Relaxed crystal structures

C2F6 (C2/m), relaxed in rev-vdW-DF2:
{"group": "C2/m", "cell": {"a": 4.819, "b": 8.189, "c": 5.547, "beta": 111.37}, "sites": [["C", "4i", 0.0487, 0, 0.1502], ["F", "4i", 0.1939, 0, 0.7841], ["F", "8j", 0.2121, 0.1337, 0.2491]]}

LaCF (C2/m), relaxed in rev-vdW-DF2:
{"group": "C2/m", "cell": {"a": 7.123, "b": 3.973, "c": 6.999, "beta": 96.76}, "sites": [["La", "4i", 0.1482, 0, 0.2327], ["C", "4i", 0.4291, 0, 0.0545], ["F", "4i", 0.1812, 0, 0.6043]]}

PaCF (C2/m), relaxed in rev-vdW-DF2:
{"group": "C2/m", "cell": {"a": 7.125, "b": 3.598, "c": 6.679, "beta": 97.39}, "sites": [["Pa", "4i", 0.1527, 0, 0.2035], ["C", "4i", 0.4244, 0, 0.0603], ["F", "4i", 0.1687, 0, 0.6026]]}

Pr2CF2 (P-3m1), relaxed in rev-vdW-DF2:
{"group": "P-3m1", "cell": {"a": 3.868, "c": 6.668}, "sites": [["Pr", "2d", "1/3", "2/3", 0.2182], ["C", "1a", 0, 0, 0], ["F", "2d", "1/3", "2/3", 0.6108]]}
